Relaxed structures from a DFT study of P on N's site at the I2 stacking fault on (0001) in AlN (P63mc)

They can include metastable forms and reference structures, such as a clean host or a free molecule. Learned potentials proposed many of the starting structures, and made any amorphous part.

A guest at one site (Al120N119P), relaxed in r2SCAN:
240
Lattice="9.3213 -5.3817 0 0 10.7633 0 -1.5536 -0.8969 24.9637" pbc="T T T"
P 0 0 1.837
N 4.68 -2.701 1.87
N 7.742 -2.613 1.867
N 3.188 -0.015 1.867
N 6.215 0 1.855
N 7.715 2.63 1.867
N 4.642 2.68 1.87
N 1.581 2.768 1.867
N 0 5.404 1.87
N 3.108 5.382 1.855
N 6.135 5.367 1.867
N 1.608 8.011 1.867
Al 6.234 -3.598 2.467
Al 4.712 -0.914 2.468
Al 7.758 -0.844 2.468
Al 3.088 1.783 2.467
Al 6.174 1.759 2.468
Al 1.565 4.538 2.468
Al 4.61 4.468 2.468
Al 3.148 7.14 2.468
Al 0 7.198 2.467
Al 1.781 -1.028 2.567
Al 0 2.056 2.567
Al 7.541 4.354 2.567
N 6.222 -3.592 4.372
N 1.605 -0.926 4.435
N 4.674 -0.902 4.371
N 7.767 -0.883 4.371
N 3.1 1.79 4.372
N 6.204 1.786 4.371
N 0 1.854 4.435
N 1.556 4.499 4.371
N 4.648 4.48 4.371
N 7.717 4.456 4.435
N 0 7.185 4.372
N 3.119 7.168 4.371
Al 0 0 4.911
Al 4.666 -2.693 4.968
Al 7.752 -2.67 4.997
Al 3.133 0.005 4.997
Al 6.215 0 4.977
Al 1.57 2.711 4.997
Al 4.656 2.688 4.968
Al 7.759 2.667 4.996
Al 0 5.388 4.968
Al 3.108 5.382 4.977
Al 6.189 5.386 4.997
Al 1.563 8.049 4.996
N 0 0 6.834
N 4.66 -2.69 6.865
N 7.758 -2.684 6.882
N 3.119 0.006 6.882
N 6.215 0.001 6.87
N 1.564 2.698 6.882
N 4.662 2.692 6.865
N 7.768 2.679 6.882
N 0 5.381 6.865
N 3.108 5.382 6.87
N 6.204 5.388 6.882
N 1.555 8.061 6.882
Al 1.551 -0.895 7.444
Al 0 1.791 7.444
Al 7.771 4.487 7.444
Al 6.209 -3.584 7.471
Al 4.665 -0.899 7.468
Al 7.768 -0.892 7.468
Al 3.113 1.798 7.471
Al 6.211 1.792 7.468
Al 1.554 4.49 7.468
Al 4.657 4.483 7.468
Al 0 7.17 7.471
Al 3.111 7.174 7.468
N 1.553 -0.896 9.344
N 0.001 1.793 9.344
N 7.769 4.486 9.344
N 6.213 -3.587 9.36
N 4.663 -0.899 9.359
N 7.769 -0.894 9.359
N 3.109 1.795 9.36
N 6.212 1.794 9.359
N 1.553 4.488 9.359
N 4.659 4.483 9.359
N 0 7.174 9.36
N 3.11 7.176 9.359
Al 7.77 -2.691 9.944
Al 0 0.001 9.94
Al 3.106 -0.001 9.944
Al 1.552 2.691 9.944
Al 7.768 2.694 9.944
Al 6.216 5.381 9.944
Al 1.554 8.075 9.944
Al 4.662 -2.691 9.954
Al 6.215 0 9.952
Al 4.661 2.691 9.954
Al 0 5.383 9.954
Al 3.108 5.382 9.952
N 0 0 11.847
N 4.661 -2.691 11.856
N 7.77 -2.691 11.85
N 3.107 0 11.85
N 6.215 0 11.855
N 1.553 2.691 11.85
N 4.661 2.691 11.856
N 7.768 2.693 11.851
N 0 5.383 11.856
N 3.108 5.383 11.855
N 6.215 5.381 11.851
N 1.554 8.074 11.85
Al 7.769 -4.485 12.455
Al 3.107 -1.793 12.457
Al 6.216 -1.794 12.457
Al 1.553 0.897 12.454
Al 4.66 0.897 12.457
Al 7.768 0.899 12.458
Al 0.001 3.588 12.457
Al 3.106 3.588 12.457
Al 6.215 3.588 12.458
Al 1.554 6.281 12.457
Al 4.662 6.278 12.458
Al 0 8.971 12.455
N 7.769 -4.485 14.361
N 3.107 -1.793 14.36
N 6.215 -1.794 14.361
N 1.553 0.897 14.36
N 4.661 0.897 14.361
N 7.768 0.899 14.362
N 0.001 3.588 14.36
N 3.107 3.588 14.361
N 6.215 3.588 14.363
N 1.554 6.28 14.361
N 4.662 6.278 14.362
N 0 8.971 14.361
Al 6.216 -3.588 14.965
Al 1.554 -0.897 14.964
Al 4.661 -0.897 14.963
Al 7.768 -0.897 14.963
Al 0 1.794 14.964
Al 3.107 1.794 14.962
Al 6.214 1.795 14.966
Al 1.554 4.486 14.963
Al 4.661 4.484 14.966
Al 7.768 4.485 14.966
Al 0.001 7.177 14.965
Al 3.108 7.176 14.963
N 6.216 -3.587 16.858
N 1.554 -0.897 16.857
N 4.661 -0.897 16.853
N 7.768 -0.897 16.852
N 0 1.795 16.857
N 3.108 1.794 16.852
N 6.214 1.795 16.858
N 1.554 4.485 16.853
N 4.661 4.484 16.858
N 7.768 4.485 16.861
N 0.001 7.177 16.858
N 3.107 7.176 16.852
Al 3.11 -1.795 17.446
Al 6.215 -1.791 17.446
Al 1.556 0.898 17.444
Al 4.658 0.896 17.446
Al 7.768 0.895 17.444
Al 0 3.591 17.446
Al 3.105 3.587 17.446
Al 1.556 6.278 17.446
Al 4.659 6.28 17.444
Al 7.768 -4.484 17.451
Al 6.214 3.588 17.451
Al 0.001 8.97 17.451
N 7.768 -4.483 19.348
N 3.112 -1.796 19.338
N 6.215 -1.788 19.338
N 1.558 0.899 19.333
N 4.657 0.895 19.338
N 7.768 0.893 19.333
N 0 3.593 19.338
N 3.103 3.585 19.338
N 6.214 3.588 19.348
N 1.558 6.277 19.338
N 4.658 6.281 19.333
N 0.002 8.969 19.348
Al 6.206 -3.581 19.924
Al 1.564 -0.892 19.924
Al 4.661 -0.897 19.938
Al 7.768 -0.896 19.938
Al 0.009 1.801 19.924
Al 3.107 1.794 19.938
Al 6.214 1.783 19.924
Al 1.554 4.485 19.938
Al 4.651 4.49 19.924
Al 7.768 4.485 19.937
Al 0.001 7.165 19.924
Al 3.108 7.176 19.938
N 6.199 -3.576 21.811
N 1.572 -0.889 21.811
N 4.661 -0.897 21.832
N 7.768 -0.896 21.834
N 0.016 1.806 21.811
N 3.107 1.794 21.834
N 6.212 1.775 21.811
N 1.554 4.485 21.832
N 4.643 4.493 21.811
N 7.768 4.485 21.846
N 0.003 7.157 21.811
N 3.108 7.176 21.834
Al 7.768 -4.443 22.368
Al 3.112 -1.795 22.43
Al 6.214 -1.789 22.43
Al 1.553 0.897 22.43
Al 4.658 0.894 22.43
Al 7.768 0.898 22.43
Al 0.002 3.593 22.43
Al 3.103 3.587 22.43
Al 6.179 3.568 22.368
Al 1.558 6.276 22.43
Al 4.662 6.279 22.43
Al 0.036 8.949 22.368
N 7.768 -4.431 24.239
N 6.168 3.561 24.239
N 0.047 8.943 24.239
N 3.115 -1.8 24.326
N 6.217 -1.784 24.326
N 1.543 0.891 24.335
N 4.652 0.895 24.326
N 7.768 0.911 24.335
N -0.002 3.598 24.326
N 3.1 3.582 24.326
N 1.563 6.276 24.326
N 4.673 6.272 24.335
Al 7.768 4.485 24.587
Al 6.225 -3.58 24.925
Al 1.555 -0.909 24.925
Al 4.661 -0.897 24.922
Al 7.768 -0.886 24.93
Al -0.01 1.802 24.925
Al 3.099 1.789 24.93
Al 6.203 1.799 24.925
Al 1.554 4.485 24.922
Al 4.66 4.473 24.925
Al 0.012 7.181 24.925
Al 3.117 7.171 24.93

A guest at one site (Al120N119P), relaxed in r2SCAN:
240
Lattice="9.3213 -5.3817 0 0 10.7633 0 -1.5536 -0.8969 24.9637" pbc="T T T"
Al 3.107 -0.262 0.076
Al 1.326 2.822 0.076
Al 4.887 2.822 0.076
N 4.662 -2.704 1.88
N 7.755 -2.685 1.88
N 3.107 -0.059 1.943
N 0.007 0.004 1.881
N 6.207 0.004 1.881
N 1.502 2.721 1.943
N 4.712 2.721 1.943
N 7.78 2.696 1.88
N -0.011 5.39 1.88
N 3.107 5.373 1.881
N 6.225 5.39 1.88
N 1.552 8.059 1.88
Al 3.107 1.794 2.42
Al 6.214 -3.588 2.485
Al 1.537 -0.917 2.505
Al 4.677 -0.917 2.505
Al 7.762 -0.894 2.477
Al -0.026 1.79 2.505
Al 6.239 1.79 2.505
Al 1.544 4.509 2.505
Al 4.67 4.509 2.505
Al 7.773 4.488 2.477
Al 0 7.176 2.485
Al 3.107 7.17 2.477
N 3.107 1.794 4.343
N 6.214 -3.588 4.378
N 1.543 -0.904 4.39
N 4.671 -0.904 4.39
N 7.769 -0.898 4.374
N -0.011 1.788 4.39
N 6.225 1.788 4.39
N 1.553 4.497 4.39
N 4.661 4.497 4.39
N 7.766 4.484 4.374
N 0 7.176 4.378
N 3.107 7.177 4.374
Al 4.66 -2.695 4.977
Al 7.764 -2.688 4.977
Al -0.006 -0.003 4.98
Al 3.107 0.004 4.953
Al 6.219 -0.003 4.98
Al 1.556 2.689 4.953
Al 4.657 2.689 4.953
Al 7.771 2.693 4.977
Al -0.004 5.384 4.977
Al 3.107 5.388 4.98
Al 6.218 5.384 4.977
Al 1.553 8.068 4.977
N 4.66 -2.693 6.867
N 7.766 -2.689 6.867
N -0.002 -0.001 6.869
N 3.107 0.002 6.852
N 6.216 -0.001 6.869
N 1.555 2.69 6.852
N 4.659 2.69 6.852
N 7.77 2.693 6.867
N -0.003 5.382 6.867
N 3.107 5.384 6.869
N 6.217 5.382 6.867
N 1.554 8.07 6.867
Al 3.107 1.794 7.449
Al 6.214 -3.588 7.46
Al 1.556 -0.896 7.452
Al 4.658 -0.896 7.452
Al 7.767 -0.897 7.461
Al 0.002 1.795 7.452
Al 6.212 1.796 7.452
Al 1.553 4.482 7.452
Al 4.661 4.483 7.452
Al 7.768 4.485 7.462
Al 0 7.176 7.46
Al 3.107 7.175 7.461
N 1.554 -0.896 9.346
N 4.659 -0.896 9.346
N 0.001 1.795 9.346
N 3.107 1.794 9.344
N 6.213 1.795 9.346
N 1.553 4.483 9.346
N 4.661 4.484 9.346
N 6.214 -3.587 9.351
N 7.767 -0.897 9.351
N 7.768 4.485 9.352
N 0 7.175 9.351
N 3.107 7.175 9.351
Al 4.66 -2.69 9.941
Al 7.769 -2.691 9.941
Al 0.001 0.001 9.94
Al 3.107 0.001 9.94
Al 6.213 0.001 9.938
Al 1.554 2.69 9.94
Al 4.66 2.69 9.938
Al 7.767 2.691 9.941
Al 0.001 5.381 9.941
Al 3.107 5.38 9.938
Al 6.214 5.381 9.941
Al 1.553 8.074 9.941
N 4.66 -2.69 11.845
N 7.768 -2.691 11.845
N 0 0 11.846
N 3.107 0.001 11.846
N 6.213 0.001 11.844
N 1.554 2.69 11.846
N 4.66 2.691 11.843
N 7.768 2.691 11.845
N 0 5.381 11.845
N 3.107 5.381 11.844
N 6.214 5.382 11.845
N 1.553 8.073 11.845
Al 6.214 -1.794 12.447
Al 4.66 0.898 12.45
Al 7.768 0.897 12.448
Al 3.108 3.587 12.45
Al 6.214 3.588 12.447
Al 1.554 6.279 12.447
Al 4.66 6.279 12.448
Al 7.768 -4.484 12.45
Al 3.106 -1.793 12.45
Al 1.553 0.897 12.452
Al 0 3.587 12.45
Al 0 8.969 12.45
N 6.214 -1.794 14.35
N 6.214 3.588 14.35
N 1.554 6.279 14.35
N 7.767 -4.484 14.356
N 3.106 -1.794 14.356
N 1.553 0.897 14.359
N 4.661 0.898 14.355
N 7.768 0.897 14.351
N -0.001 3.587 14.356
N 3.108 3.587 14.355
N 4.66 6.279 14.351
N 0.001 8.969 14.356
Al 6.212 -3.586 14.956
Al 1.553 -0.897 14.961
Al 4.662 -0.898 14.954
Al 7.765 -0.896 14.956
Al -0.001 1.794 14.961
Al 3.107 1.794 14.961
Al 6.216 1.795 14.956
Al 1.554 4.487 14.954
Al 4.663 4.486 14.956
Al 7.766 4.484 14.954
Al 0 7.173 14.956
Al 3.107 7.173 14.956
N 6.21 -3.585 16.847
N 4.664 -0.899 16.842
N 7.763 -0.895 16.847
N 6.218 1.797 16.847
N 1.553 4.489 16.842
N 4.665 4.487 16.847
N 7.764 4.483 16.842
N 0 7.17 16.847
N 3.107 7.171 16.847
N 1.553 -0.898 16.858
N -0.001 1.795 16.858
N 3.108 1.795 16.857
Al 7.758 -4.489 17.433
Al 3.116 -1.8 17.433
Al 6.214 -1.794 17.447
Al 1.553 0.897 17.445
Al 4.67 0.892 17.433
Al 7.768 0.897 17.447
Al -0.001 3.599 17.433
Al 3.108 3.599 17.433
Al 6.214 3.588 17.447
Al 1.553 6.279 17.447
Al 4.66 6.279 17.447
Al -0.009 8.963 17.433
N 7.75 -4.492 19.32
N 3.123 -1.806 19.32
N 6.214 -1.794 19.342
N 4.678 0.889 19.32
N 7.768 0.897 19.341
N -0.003 3.607 19.32
N 3.109 3.607 19.32
N 6.214 3.588 19.342
N 1.553 6.278 19.342
N 4.66 6.279 19.341
N -0.016 8.958 19.32
N 1.553 0.897 19.354
Al 6.209 -3.586 19.939
Al 1.553 -0.938 19.877
Al 4.66 -0.897 19.939
Al 7.764 -0.894 19.939
Al -0.036 1.814 19.877
Al 3.142 1.814 19.877
Al 6.219 1.795 19.939
Al 1.553 4.484 19.939
Al 4.664 4.488 19.939
Al 7.768 4.485 19.939
Al -0.001 7.171 19.939
Al 3.108 7.171 19.939
N 1.553 -0.95 21.747
N -0.047 1.821 21.747
N 3.153 1.821 21.747
N 6.207 -3.581 21.835
N 4.649 -0.89 21.843
N 7.758 -0.894 21.835
N 6.221 1.801 21.835
N 1.553 4.472 21.843
N 4.67 4.488 21.835
N 7.779 4.491 21.843
N 0.002 7.166 21.835
N 3.105 7.166 21.835
Al 1.553 0.897 22.095
Al 7.766 -4.472 22.433
Al 3.097 -1.801 22.433
Al 6.205 -1.789 22.438
Al 4.662 0.909 22.433
Al 7.768 0.897 22.43
Al -0.012 3.583 22.433
Al 3.118 3.583 22.433
Al 6.223 3.593 22.438
Al 1.553 6.268 22.438
Al 4.66 6.279 22.43
Al 0.01 8.962 22.433
N 7.687 -4.469 24.34
N 3.134 -1.871 24.34
N 6.195 -1.783 24.343
P 1.553 0.897 24.309
N 4.741 0.913 24.34
N 7.768 0.897 24.328
N -0.054 3.65 24.34
N 3.16 3.65 24.34
N 6.233 3.599 24.343
N 1.553 6.257 24.343
N 4.66 6.279 24.328
N -0.027 8.892 24.34
Al 6.163 -3.57 24.94
Al -1.535 -0.886 24.939
Al 4.641 -0.886 24.939
Al 7.727 -0.861 24.94
Al 6.265 1.811 24.94
Al 1.553 4.463 24.939
Al 4.701 4.52 24.94
Al -0.011 7.123 24.94
Al 3.118 7.123 24.94
